Relaxed structures: P63/mcm Ta5N6(10-12) on P-31m SrSb2O6(10-11)

1 cell of Ta5N6(10-12) on 2 of SrSb2O6(10-11), with [1-210] along [1-210]; the film is strained by +2.5% and +2.1% in the plane and −1.5% along its normal. The learned potential PET-MAD placed the film on the substrate, for up to three pairs of terminations. DFT then relaxed up to 6 Å on each side of the interface, with the rest of the substrate held and the rest of the film rigid, and the same atoms of each slab alone.

The interface (48 N, 72 O, 24 Sb, 12 Sr and 40 Ta atoms), relaxed in r2SCAN+rVV10:
196
Lattice="5.2861 0 0 0 14.0786 0 0 0 48" pbc="T T F"
O 4.782 0.345 7.213
O 3.729 3.114 7.176
O 2.139 7.385 7.213
O 1.086 10.154 7.176
Sb 5.244 2.027 7.868
O 0.985 3.767 7.904
Sb 2.601 9.067 7.868
O 3.628 10.806 7.904
Sr 0.146 6.207 8.231
Sr 2.789 13.246 8.231
O 1.722 1.429 8.6
O 4.365 8.469 8.6
Sb 2.661 3.19 8.826
Sb 0.018 10.229 8.826
O 3.3 5.043 9.267
O 0.657 12.082 9.267
O 4.269 2.214 9.559
O 1.625 9.253 9.559
O 0.986 6.155 10.585
O 3.629 13.195 10.585
O 1.959 3.378 10.695
O 4.602 10.417 10.695
Sb 2.644 5.191 11.153
Sb 0.001 12.23 11.153
O 3.63 6.897 11.469
O 0.987 13.937 11.469
Sr 0.02 2.183 11.798
Sr 2.663 9.222 11.798
O 4.29 4.482 12.04
O 1.647 11.521 12.04
Sb 0 6.186 12.327
Sb 2.643 13.225 12.327
O 3.294 0.98 12.766
O 0.651 8.02 12.766
O 1.647 5.215 12.896
O 4.29 12.254 12.896
O 0.996 2.102 14.077
O 3.639 9.142 14.077
O 4.636 6.337 14.207
O 1.992 13.377 14.207
Sb 2.643 1.131 14.646
Sb 0 8.171 14.646
O 3.639 2.835 14.933
O 0.996 9.874 14.933
Sr 2.643 5.147 15.225
Sr 0 12.187 15.225
O 4.29 0.42 15.517
O 1.647 7.459 15.517
Sb 0 2.124 15.805
Sb 2.643 9.163 15.805
O 0.651 3.957 16.244
O 3.294 10.997 16.244
O 1.647 1.153 16.373
O 4.29 8.192 16.373
O 3.639 5.08 17.555
O 0.996 12.119 17.555
O 4.636 2.275 17.684
O 1.992 9.314 17.684
Sb 0 4.108 18.123
Sb 2.643 11.148 18.123
O 0.996 5.812 18.411
O 3.639 12.852 18.411
Sr 2.643 1.085 18.703
Sr 0 8.124 18.703
O 1.647 3.397 18.995
O 4.29 10.437 18.995
Sb 2.643 5.101 19.282
Sb 0 12.14 19.282
O 3.294 6.934 19.721
O 0.651 13.974 19.721
O 4.29 4.13 19.851
O 1.647 11.169 19.851
O 3.639 1.017 21.032
O 0.996 8.057 21.032
O 1.992 5.252 21.162
O 4.636 12.291 21.162
Sb 0 0.046 21.601
Sb 2.643 7.086 21.601
O 0.969 1.757 21.882
O 3.634 8.79 21.921
Sr 5.25 4.047 22.225
Sr 2.666 11.119 22.195
O 4.287 6.385 22.495
O 1.65 13.432 22.456
Sb 2.629 1.078 22.748
Sb 0.008 8.086 22.762
O 0.681 9.906 23.188
O 4.262 0.079 23.306
O 3.139 2.934 23.255
O 1.65 7.097 23.322
O 3.728 10.976 24.536
O 1.985 1.106 24.628
O 0.713 3.821 24.608
O 4.771 8.201 24.689
Sb 2.384 3 25.149
Sb 0.098 10.077 25.092
O 0.925 11.864 25.368
Sr 5.236 0.2 25.546
Sr 2.576 7.255 25.604
O 3.115 4.781 25.687
O 4.073 2.374 25.918
O 1.847 9.543 25.858
Sb 2.663 11.331 26.235
Sb 4.947 4.092 26.474
O 1.392 2.572 26.924
O 4.626 9.857 26.898
O 1.238 6.595 27.687
O 5.195 13.608 27.785
N 3.554 3.645 28.358
N 2.723 10.678 28.369
Ta 2.652 5.61 28.611
N 3.696 7.559 28.649
Ta 3.664 12.683 28.633
N 2.646 0.53 28.711
Ta 1.998 2.425 28.84
Ta 4.332 9.481 28.834
N 1.033 4.501 29.295
N 5.242 11.568 29.369
Ta 0.197 6.635 29.502
Ta 0.852 13.672 29.567
N 0.156 1.667 29.806
N 0.875 8.714 29.773
Ta 4.705 3.628 29.977
Ta 1.579 10.708 29.966
N 3.711 5.582 30.411
N 2.612 12.621 30.437
Ta 2.702 7.588 30.636
Ta 3.615 0.555 30.668
N 2.786 2.52 30.837
N 3.535 9.546 30.808
N 0.931 6.645 31.532
N 0.105 13.686 31.568
Ta 0.997 1.625 31.826
Ta 0.043 8.66 31.803
N 0.006 3.64 32.03
N 1.033 10.666 32.035
Ta 4.5 5.659 32.286
Ta 1.823 12.681 32.305
N 3.576 7.568 32.631
N 2.744 0.529 32.658
Ta 3.548 2.612 32.875
Ta 2.776 9.644 32.864
N 2.755 4.69 33.155
N 3.568 11.724 33.156
Ta 1.84 6.601 33.436
Ta 4.476 13.646 33.446
N 0.016 1.574 33.745
N 1.019 8.615 33.745
Ta 0.984 3.59 33.962
Ta 0.049 10.629 33.96
N 0.112 5.606 34.223
N 0.918 12.645 34.224
N 2.753 2.608 34.896
N 3.565 9.649 34.898
Ta 3.628 4.624 35.162
Ta 2.69 11.661 35.159
N 2.663 6.64 35.376
N 3.659 13.676 35.377
Ta 4.51 1.595 35.684
Ta 1.809 8.626 35.684
N 0.103 3.547 35.955
N 0.931 10.582 35.95
Ta 0.91 5.594 36.237
Ta 0.124 12.631 36.237
N 0.95 0.613 36.49
N 0.081 7.651 36.49
Ta 1.823 2.586 36.798
Ta 4.494 9.627 36.799
N 2.647 4.573 37.124
N 3.675 11.613 37.123
Ta 3.608 6.56 37.29
Ta 2.71 13.599 37.289
N 3.574 1.541 37.551
N 2.745 8.581 37.553
N 0.12 5.626 38.253
N 0.915 12.663 38.252
Ta 0.049 0.574 38.461
Ta 0.981 7.619 38.463
N 0.988 2.635 38.684
N 0.052 9.671 38.684
Ta 2.105 4.534 39.23
Ta 4.223 11.562 39.233
N 2.764 6.548 39.385
N 3.561 13.584 39.383
Ta 2.788 1.515 39.482
Ta 3.534 8.552 39.482
N 3.663 3.521 39.981
Ta 4.692 5.708 40.038
N 2.661 10.562 39.984
Ta 1.637 12.75 40.035
Ta 0.123 2.584 40.433
Ta 0.914 9.625 40.437
N 1.075 0.641 40.47
N 5.249 7.68 40.474
N 0.796 4.525 40.824
N 0.245 11.568 40.824

The strained slab of P63/mcm Ta5N6(10-12) alone (48 N and 40 Ta atoms), relaxed in r2SCAN+rVV10:
88
Lattice="5.2861 0 0 0 14.0786 0 0 0 25.6" pbc="T T F"
N 3.299 3.553 6.459
N 2.963 10.593 6.459
N 2.582 0.478 6.913
Ta 2.669 5.483 6.919
N 3.68 7.517 6.913
Ta 3.592 12.523 6.919
Ta 1.977 2.361 7.288
Ta 4.285 9.401 7.288
N 0.92 4.59 7.389
N 0.056 11.63 7.39
Ta 0.069 6.574 7.906
Ta 0.907 13.614 7.906
N 0.078 1.667 8.029
N 0.898 8.707 8.028
Ta 4.562 3.741 8.122
Ta 1.699 10.781 8.121
N 3.525 5.545 8.701
N 2.737 12.584 8.702
Ta 3.631 0.54 8.887
Ta 2.632 7.579 8.886
N 2.753 2.522 9.073
N 3.509 9.561 9.073
N 0.893 6.653 9.811
N 0.083 13.692 9.812
Ta 0.94 1.619 10.065
Ta 0.036 8.658 10.064
N 5.263 3.605 10.218
N 0.999 10.644 10.217
Ta 4.489 5.549 10.489
Ta 1.772 12.588 10.49
N 2.731 0.511 10.859
N 3.53 7.55 10.858
Ta 3.522 2.601 11.116
Ta 2.741 9.64 11.116
N 2.729 4.67 11.4
N 3.533 11.709 11.398
Ta 1.818 6.588 11.687
Ta 4.443 13.626 11.689
N 5.273 1.558 11.983
N 0.99 8.599 11.982
Ta 0.955 3.574 12.2
Ta 0.021 10.613 12.198
N 0.083 5.59 12.461
N 0.89 12.629 12.462
N 2.725 2.592 13.134
N 3.536 9.632 13.135
Ta 3.599 4.608 13.4
Ta 2.661 11.645 13.397
N 2.635 6.624 13.613
N 3.63 13.659 13.615
Ta 4.481 1.579 13.922
Ta 1.781 8.61 13.922
N 0.075 3.53 14.192
N 0.902 10.566 14.188
Ta 0.881 5.577 14.475
Ta 0.096 12.614 14.475
N 0.922 0.597 14.728
N 0.053 7.634 14.728
Ta 1.795 2.569 15.036
Ta 4.465 9.61 15.037
N 2.618 4.557 15.362
N 3.647 11.597 15.36
Ta 3.58 6.544 15.528
Ta 2.681 13.583 15.527
N 3.546 1.525 15.789
N 2.717 8.565 15.791
N 0.092 5.61 16.491
N 0.887 12.647 16.49
Ta 0.02 0.558 16.699
Ta 0.952 7.603 16.701
N 0.96 2.618 16.922
N 0.023 9.655 16.922
Ta 2.077 4.518 17.468
Ta 4.194 11.546 17.471
N 2.735 6.531 17.622
N 3.533 13.567 17.62
Ta 2.76 1.498 17.72
Ta 3.506 8.536 17.72
N 3.635 3.505 18.219
N 2.632 10.546 18.221
Ta 4.663 5.692 18.276
Ta 1.608 12.733 18.273
N 1.047 0.624 18.708
Ta 0.094 2.568 18.671
N 5.22 7.664 18.712
Ta 0.886 9.608 18.674
N 0.768 4.509 19.062
N 0.217 11.552 19.062
